Relaxed surfaces of Ru10Ir17 (F-43m)

Miller indices refer to the conventional cell with roughly a = 11.4 Å. A slab's termination, or an adsorbate's site, needn't be the most stable one. Unless it was free, the lattice is the bulk crystal's, which may come from another functional.

A (111) slab (34 Ir and 20 Ru atoms), relaxed in PBEsol with the first 18 atoms held:
54
Lattice="8.0753 0 0 -4.0377 6.9934 0 0 0 25.398" pbc="T T F"
Ru 1.316 0.76 11.581
Ir 4.038 0.784 11.582
Ru 6.76 0.76 11.581
Ir 0 3.077 11.595
Ir 2.698 3.105 11.582
Ir 5.378 3.105 11.582
Ir -1.373 5.455 11.595
Ir 1.373 5.455 11.595
Ru 4.038 5.474 11.581
Ru 0 0 13.803
Ir -1.331 2.316 13.814
Ir 1.331 2.316 13.814
Ir 4.038 2.331 13.803
Ir -2.698 4.683 13.814
Ir 0 4.662 13.837
Ir 2.698 4.683 13.814
Ir -1.367 6.988 13.814
Ir 1.367 6.988 13.814
Ir 0 0 7.273
Ir 2.691 0.014 7.274
Ir 5.384 0.014 7.274
Ir 1.358 2.323 7.274
Ru 4.038 2.331 7.307
Ir 6.718 2.323 7.274
Ir 0 4.662 7.27
Ir 2.704 4.656 7.274
Ir 5.371 4.656 7.274
Ru 0 1.515 9.432
Ru 2.694 1.556 9.393
Ru 5.381 1.556 9.393
Ir -1.364 3.875 9.418
Ir 1.364 3.875 9.418
Ru 4.038 3.882 9.393
Ru -2.726 6.236 9.432
Ir 0 6.237 9.418
Ru 2.726 6.236 9.432
Ru 0 1.548 16.002
Ir 2.669 1.541 15.994
Ir 5.407 1.541 15.994
Ru -1.311 3.905 16.04
Ru 1.311 3.905 16.04
Ir 4.038 3.912 15.994
Ru -2.697 6.219 16.002
Ru 0 6.176 16.04
Ru 2.697 6.219 16.002
Ir 1.341 0.774 18.137
Ir 4.038 0.756 18.133
Ir 6.734 0.774 18.137
Ru 0 3.133 18.105
Ir 2.674 3.118 18.133
Ir 5.401 3.118 18.133
Ru -1.325 5.427 18.105
Ru 1.325 5.427 18.105
Ir 4.038 5.445 18.137

A (100) slab (34 Ir and 20 Ru atoms), relaxed in PBEsol:
54
Lattice="8.0753 0 0 0 8.0753 0 0 0 23.9581" pbc="T T F"
Ru 0 0 7.328
Ru 2.674 0 7.317
Ru 5.402 0 7.317
Ir 0 2.676 7.31
Ir 2.681 2.674 7.303
Ir 5.395 2.674 7.303
Ir 0 5.399 7.31
Ir 2.681 5.401 7.303
Ir 5.395 5.401 7.303
Ru 1.317 1.31 9.079
Ir 4.038 1.33 9.084
Ru 6.758 1.31 9.079
Ir 1.334 4.038 9.13
Ir 4.038 4.038 9.116
Ir 6.742 4.038 9.13
Ir 4.038 6.745 9.084
Ru 1.317 6.766 9.079
Ru 6.758 6.766 9.079
Ru 0 0 11.003
Ir 2.67 0 11.013
Ir 5.406 0 11.013
Ir 2.675 2.698 11.047
Ir 5.401 2.698 11.047
Ir 2.675 5.377 11.047
Ir 5.401 5.377 11.047
Ru 0 2.704 11.051
Ru 0 5.371 11.051
Ir 1.34 1.363 12.911
Ir 4.038 1.368 12.945
Ir 6.736 1.363 12.911
Ru 1.334 4.038 12.907
Ru 6.742 4.038 12.907
Ir 1.34 6.712 12.911
Ir 4.038 6.707 12.945
Ir 6.736 6.712 12.911
Ru 4.038 4.038 12.955
Ir 0 0 14.842
Ir 0 2.704 14.828
Ir 0 5.371 14.828
Ir 2.707 0 14.874
Ir 5.368 0 14.874
Ru 2.728 2.721 14.879
Ru 5.347 2.721 14.879
Ru 2.728 5.355 14.879
Ru 5.347 5.355 14.879
Ru 4.038 1.364 16.641
Ir 1.361 4.038 16.648
Ru 4.038 4.038 16.63
Ir 6.714 4.038 16.648
Ru 4.038 6.711 16.641
Ir 1.364 1.357 16.655
Ir 6.711 1.357 16.655
Ir 1.364 6.718 16.655
Ir 6.711 6.718 16.655

A (110) slab (51 Ir and 30 Ru atoms), relaxed in PBEsol:
81
Lattice="8.0753 0 0 0 11.4202 0 0 0 27.8371" pbc="T T F"
Ir 0 1.911 7.372
Ir 2.693 1.896 7.371
Ir 5.382 1.896 7.371
Ru 1.319 0.044 8.647
Ir 4.038 0.024 8.607
Ru 6.756 0.044 8.647
Ir 1.364 3.778 8.607
Ru 4.038 3.756 8.648
Ir 6.711 3.778 8.607
Ru 0 1.845 9.907
Ru 2.695 1.913 9.901
Ru 5.381 1.913 9.901
Ir 0 5.662 9.92
Ir 2.702 5.653 9.923
Ir 5.374 5.653 9.923
Ru 0 9.601 9.935
Ir 2.679 9.58 9.92
Ir 5.397 9.58 9.92
Ir 4.038 0.021 11.248
Ru 4.038 3.838 11.231
Ir 1.343 7.622 11.187
Ir 4.038 7.603 11.196
Ir 6.732 7.622 11.187
Ru 1.308 11.39 11.208
Ru 6.767 11.39 11.208
Ir 1.365 3.803 11.257
Ir 6.711 3.803 11.257
Ir 0 1.885 12.546
Ir 2.699 1.917 12.557
Ir 5.376 1.917 12.557
Ir 0 5.745 12.594
Ru 2.723 5.724 12.61
Ru 5.353 5.724 12.61
Ru 0 9.498 12.584
Ir 2.672 9.49 12.589
Ir 5.403 9.49 12.589
Ir 1.375 3.835 13.919
Ir 6.7 3.835 13.919
Ru 4.038 3.854 13.919
Ru 1.342 7.614 13.919
Ru 4.038 7.571 13.919
Ru 6.733 7.614 13.919
Ir 1.33 11.398 13.919
Ir 4.038 11.413 13.919
Ir 6.745 11.398 13.919
Ir 0 5.745 15.243
Ru 2.723 5.724 15.228
Ru 5.353 5.724 15.228
Ir 2.672 9.49 15.248
Ir 5.403 9.49 15.248
Ir 0 1.885 15.291
Ir 2.699 1.917 15.281
Ir 5.376 1.917 15.281
Ru 0 9.498 15.254
Ir 4.038 0.021 16.589
Ir 1.365 3.803 16.58
Ru 4.038 3.838 16.606
Ir 6.711 3.803 16.58
Ir 4.038 7.603 16.641
Ru 1.308 11.39 16.629
Ru 6.767 11.39 16.629
Ir 1.343 7.622 16.65
Ir 6.732 7.622 16.65
Ru 0 1.845 17.931
Ru 2.695 1.913 17.937
Ru 5.381 1.913 17.937
Ir 0 5.662 17.917
Ir 2.702 5.653 17.914
Ir 5.374 5.653 17.914
Ru 0 9.601 17.902
Ir 2.679 9.58 17.917
Ir 5.397 9.58 17.917
Ru 1.319 0.044 19.19
Ir 4.038 0.024 19.23
Ru 6.756 0.044 19.19
Ir 1.364 3.778 19.23
Ru 4.038 3.756 19.189
Ir 6.711 3.778 19.23
Ir 0 1.911 20.465
Ir 2.693 1.896 20.466
Ir 5.382 1.896 20.466

A (331) slab (68 Ir and 40 Ru atoms), relaxed in PBEsol with the first 54 atoms held:
108
Lattice="8.0753 0 0 4.0377 17.5997 0 0 0 27.48" pbc="T T F"
Ru 1.316 0.302 11.529
Ir 4.038 0.324 11.54
Ru 6.76 0.302 11.529
Ru 2.722 6.182 11.588
Ru 5.353 6.182 11.588
Ir 8.075 6.197 11.569
Ir 4.038 12.042 11.559
Ir 6.744 12.024 11.563
Ir 9.406 12.024 11.563
Ir 8.075 2.445 12.41
Ir 2.698 2.476 12.409
Ir 5.378 2.476 12.409
Ru 4.038 8.295 12.442
Ru 6.729 8.337 12.432
Ru 9.421 8.337 12.432
Ir 5.378 14.218 12.45
Ir 10.773 14.218 12.45
Ir 8.075 14.191 12.463
Ir 1.373 4.65 13.301
Ru 4.038 4.673 13.296
Ir 6.702 4.65 13.301
Ir 2.671 10.486 13.302
Ir 5.404 10.486 13.302
Ru 8.075 10.498 13.305
Ru 4.038 16.365 13.305
Ir 6.709 16.356 13.314
Ir 9.442 16.356 13.314
Ru 2.722 6.786 14.149
Ru 5.353 6.786 14.149
Ir 1.331 0.908 14.183
Ir 4.038 0.926 14.179
Ir 6.744 0.908 14.183
Ir 8.075 6.808 14.16
Ir 4.038 12.681 14.189
Ru 6.76 12.666 14.208
Ru 9.391 12.666 14.208
Ir 4.038 8.929 15.03
Ir 6.735 8.96 15.029
Ir 9.415 8.96 15.029
Ir 2.698 3.103 15.07
Ir 5.378 3.103 15.07
Ir 8.075 3.075 15.083
Ru 5.384 14.821 15.052
Ru 8.075 14.779 15.062
Ru 10.767 14.821 15.052
Ir 1.367 5.24 15.933
Ru 4.038 5.249 15.925
Ir 6.709 5.24 15.933
Ir 2.665 11.134 15.921
Ir 5.411 11.134 15.921
Ru 8.075 11.157 15.916
Ru 4.038 16.982 15.925
Ir 6.709 16.97 15.922
Ir 9.442 16.97 15.922
Ir 2.693 1.292 7.366
Ir 5.382 1.292 7.366
Ir 8.075 1.313 7.365
Ir 1.365 3.414 8.144
Ir 6.71 3.415 8.144
Ru 4.038 3.403 8.184
Ir 2.704 5.545 9.007
Ir 5.371 5.546 9.007
Ir 8.076 5.554 9.002
Ir 8.075 17.337 8.989
Ru 5.352 17.367 9.031
Ru 10.797 17.367 9.031
Ru 8.075 1.818 9.841
Ru 2.694 1.882 9.818
Ru 5.381 1.882 9.818
Ir 4.037 7.719 9.886
Ir 6.725 7.728 9.89
Ir 9.426 7.727 9.889
Ir 1.364 4.015 10.719
Ru 4.038 4.038 10.685
Ir 6.711 4.015 10.719
Ir 6.713 15.82 10.706
Ir 9.438 15.82 10.706
Ru 4.038 15.851 10.721
Ru 8.075 9.848 10.792
Ir 2.678 9.857 10.753
Ir 5.396 9.857 10.753
Ir 4.038 13.298 16.733
Ru 6.751 13.296 16.693
Ru 9.4 13.297 16.694
Ru 1.311 1.527 16.823
Ru 6.764 1.527 16.823
Ir 4.038 1.564 16.772
Ir 2.705 7.344 16.769
Ir 5.37 7.344 16.769
Ir 8.075 7.353 16.775
Ir 5.375 15.44 17.601
Ir 8.075 15.428 17.596
Ir 10.776 15.44 17.601
Ru 8.076 3.633 17.672
Ru 2.696 3.697 17.662
Ru 5.38 3.697 17.663
Ir 2.675 0.019 18.483
Ir 5.4 0.019 18.483
Ru 8.075 0.043 18.459
Ir 1.367 5.821 18.495
Ru 4.038 5.79 18.454
Ir 6.709 5.821 18.495
Ir 4.038 2.141 19.342
Ru 1.319 2.156 19.301
Ru 6.756 2.156 19.301
Ir 2.694 4.254 20.122
Ir 5.382 4.255 20.122
Ir 8.076 4.273 20.117

A (211) slab (85 Ir and 50 Ru atoms), relaxed in PBEsol with the first 63 atoms held:
135
Lattice="8.0753 0 0 0 19.7804 0 0 0 28.3878" pbc="T T F"
Ru 0 18.706 11.834
Ir 0 5.506 11.9
Ir 2.698 5.518 11.872
Ir 5.378 5.518 11.872
Ir 0 12.111 11.862
Ru 2.722 12.113 11.886
Ru 5.353 12.113 11.886
Ir 2.665 18.693 11.853
Ir 5.411 18.693 11.853
Ir 4.038 3.297 12.646
Ru 4.038 9.89 12.646
Ir 1.34 16.473 12.625
Ir 4.038 16.45 12.646
Ir 6.735 16.473 12.625
Ir 1.331 3.286 12.661
Ir 6.744 3.286 12.661
Ir 1.367 9.879 12.651
Ir 6.709 9.879 12.651
Ru 0 1.099 13.423
Ir 2.671 1.098 13.435
Ir 5.404 1.098 13.435
Ru 2.692 7.692 13.423
Ru 5.384 7.692 13.423
Ir 0 14.284 13.399
Ru 2.722 14.261 13.406
Ru 5.353 14.261 13.406
Ru 0 7.668 13.458
Ru 1.316 5.519 14.217
Ir 4.038 5.518 14.193
Ru 6.76 5.519 14.217
Ir 1.373 12.099 14.184
Ru 4.038 12.113 14.165
Ir 6.702 12.099 14.184
Ir 1.34 18.705 14.203
Ir 4.038 18.693 14.231
Ir 6.735 18.705 14.203
Ru 0 3.297 14.977
Ir 2.671 3.286 14.982
Ir 5.404 3.286 14.982
Ir 0 9.857 14.977
Ir 2.698 9.879 14.956
Ir 5.378 9.879 14.956
Ir 0 16.484 14.977
Ir 2.707 16.473 14.993
Ir 5.369 16.473 14.993
Ru 1.316 7.668 15.737
Ir 4.038 7.691 15.73
Ru 6.76 7.668 15.737
Ru 1.346 1.099 15.754
Ru 4.038 1.074 15.789
Ru 6.729 1.099 15.754
Ir 1.367 14.284 15.766
Ru 4.038 14.286 15.754
Ir 6.709 14.284 15.766
Ru 0 5.519 16.496
Ir 2.665 5.506 16.516
Ir 5.411 5.506 16.516
Ir 2.698 12.111 16.535
Ir 5.378 12.111 16.535
Ir 0 18.705 16.524
Ru 2.722 18.706 16.549
Ru 5.353 18.706 16.549
Ir 0 12.099 16.563
Ir 0 18.595 7.352
Ir 2.685 18.606 7.356
Ir 5.39 18.606 7.356
Ir 1.335 16.466 8.068
Ir 4.038 16.465 8.068
Ir 6.74 16.466 8.068
Ir 2.68 14.285 8.831
Ir 5.395 14.285 8.831
Ru 0 1.028 8.862
Ru 2.669 1.039 8.856
Ru 5.406 1.039 8.856
Ru 0 14.296 8.861
Ir 1.346 12.105 9.6
Ir 4.038 12.095 9.604
Ir 6.729 12.105 9.6
Ru 1.311 18.729 9.561
Ir 4.038 18.722 9.555
Ru 6.764 18.729 9.561
Ru 0 16.449 10.328
Ir 0 3.219 10.38
Ir 2.678 3.224 10.377
Ir 5.397 3.224 10.377
Ir 0 9.904 10.37
Ir 2.709 9.902 10.381
Ir 5.366 9.902 10.381
Ir 2.675 16.464 10.352
Ir 5.4 16.464 10.352
Ru 1.315 1.085 11.048
Ru 6.76 1.085 11.048
Ir 4.038 1.104 11.067
Ru 1.342 14.274 11.076
Ru 4.038 14.251 11.128
Ru 6.733 14.274 11.076
Ir 1.356 7.704 11.159
Ru 4.038 7.718 11.192
Ir 6.719 7.704 11.159
Ir 1.341 3.274 17.25
Ir 4.038 3.252 17.254
Ir 6.734 3.274 17.25
Ir 1.326 9.864 17.331
Ir 4.038 9.887 17.297
Ir 6.749 9.864 17.331
Ir 1.368 16.475 17.305
Ru 4.038 16.483 17.313
Ir 6.707 16.475 17.305
Ir 0 1.086 18.021
Ru 2.715 1.056 17.989
Ru 5.36 1.056 17.989
Ru 0 7.733 17.987
Ir 2.672 7.738 17.999
Ir 5.403 7.738 17.999
Ru 0 14.271 18.11
Ru 2.702 14.304 18.059
Ru 5.374 14.304 18.059
Ir 4.038 12.104 18.83
Ir 1.364 18.684 18.791
Ru 4.038 18.676 18.756
Ir 6.711 18.684 18.791
Ru 1.305 12.09 18.892
Ru 6.77 12.09 18.892
Ir 2.675 9.945 19.562
Ir 5.4 9.945 19.562
Ru 0 9.964 19.552
Ir 0 16.455 19.575
Ir 2.696 16.482 19.572
Ir 5.379 16.482 19.572
Ru 1.32 14.259 20.302
Ir 4.038 14.308 20.329
Ru 6.755 14.259 20.302
Ru 0 12.201 21.046
Ir 2.685 12.177 21.045
Ir 5.39 12.177 21.045

A (311) slab (51 Ir and 30 Ru atoms), relaxed in PBEsol with the first 27 atoms held:
81
Lattice="8.0753 0 0 -4.0377 13.3914 0 0 0 25.8811" pbc="T T F"
Ir 1.331 3.644 11.819
Ir 6.744 3.644 11.819
Ir 4.038 3.652 11.802
Ru 0 8.098 11.84
Ru 2.692 8.116 11.802
Ru 5.384 8.116 11.802
Ir -1.373 12.588 11.784
Ir 1.373 12.588 11.784
Ru 4.038 12.598 11.763
Ru 0 1.623 12.95
Ir 4.038 6.109 12.939
Ir -2.698 10.536 12.931
Ir 2.698 10.536 12.931
Ir 2.671 1.624 12.962
Ir 5.404 1.624 12.962
Ru -1.316 6.114 12.962
Ru 1.316 6.114 12.962
Ir 0 10.518 12.955
Ir 2.671 4.048 14.104
Ir 5.404 4.048 14.104
Ru 0 4.058 14.097
Ru -1.316 8.495 14.085
Ru 1.316 8.495 14.085
Ir 4.038 8.516 14.074
Ir -2.698 13.009 14.097
Ir 0 13.002 14.126
Ir 2.698 13.009 14.097
Ir -1.352 11.724 7.369
Ir 1.353 11.724 7.369
Ir 4.038 11.715 7.366
Ir -2.705 9.744 8.443
Ir 0 9.744 8.438
Ir 2.706 9.744 8.443
Ru 0 0.761 8.47
Ru 2.671 0.771 8.462
Ru 5.405 0.771 8.461
Ru -2.726 12.226 9.521
Ir 0 12.219 9.511
Ru 2.726 12.226 9.52
Ir 0 3.184 9.581
Ir 2.679 3.188 9.58
Ir 5.396 3.187 9.579
Ir -1.358 7.73 9.574
Ir 1.359 7.73 9.574
Ru 4.038 7.74 9.606
Ru 1.315 1.199 10.609
Ir 4.038 1.217 10.628
Ru 6.76 1.198 10.609
Ir 2.692 5.693 10.639
Ir 5.384 5.693 10.639
Ir 0 5.694 10.653
Ir -1.362 10.131 10.695
Ir 1.363 10.131 10.695
Ru 4.038 10.108 10.67
Ru 1.335 2.047 15.217
Ru 6.74 2.047 15.217
Ru 0 6.487 15.191
Ir 4.038 10.953 15.233
Ru 4.037 2.023 15.272
Ir 2.663 6.503 15.258
Ir 5.412 6.503 15.258
Ir -1.326 10.931 15.27
Ir 1.326 10.931 15.27
Ir 1.341 4.441 16.338
Ir 4.037 4.424 16.342
Ir 6.733 4.441 16.338
Ru 0 8.948 16.289
Ir -2.673 8.959 16.302
Ir 2.674 8.959 16.302
Ir 0 0.008 16.362
Ru 2.731 0.008 16.423
Ru 5.344 0.008 16.423
Ru 2.716 2.381 17.434
Ru 5.357 2.381 17.434
Ru -0.001 11.422 17.439
Ir -0.001 2.433 17.457
Ir -2.677 11.399 17.453
Ir 2.676 11.399 17.453
Ir 1.352 0.461 18.531
Ru 4.037 0.482 18.528
Ir 6.722 0.461 18.531
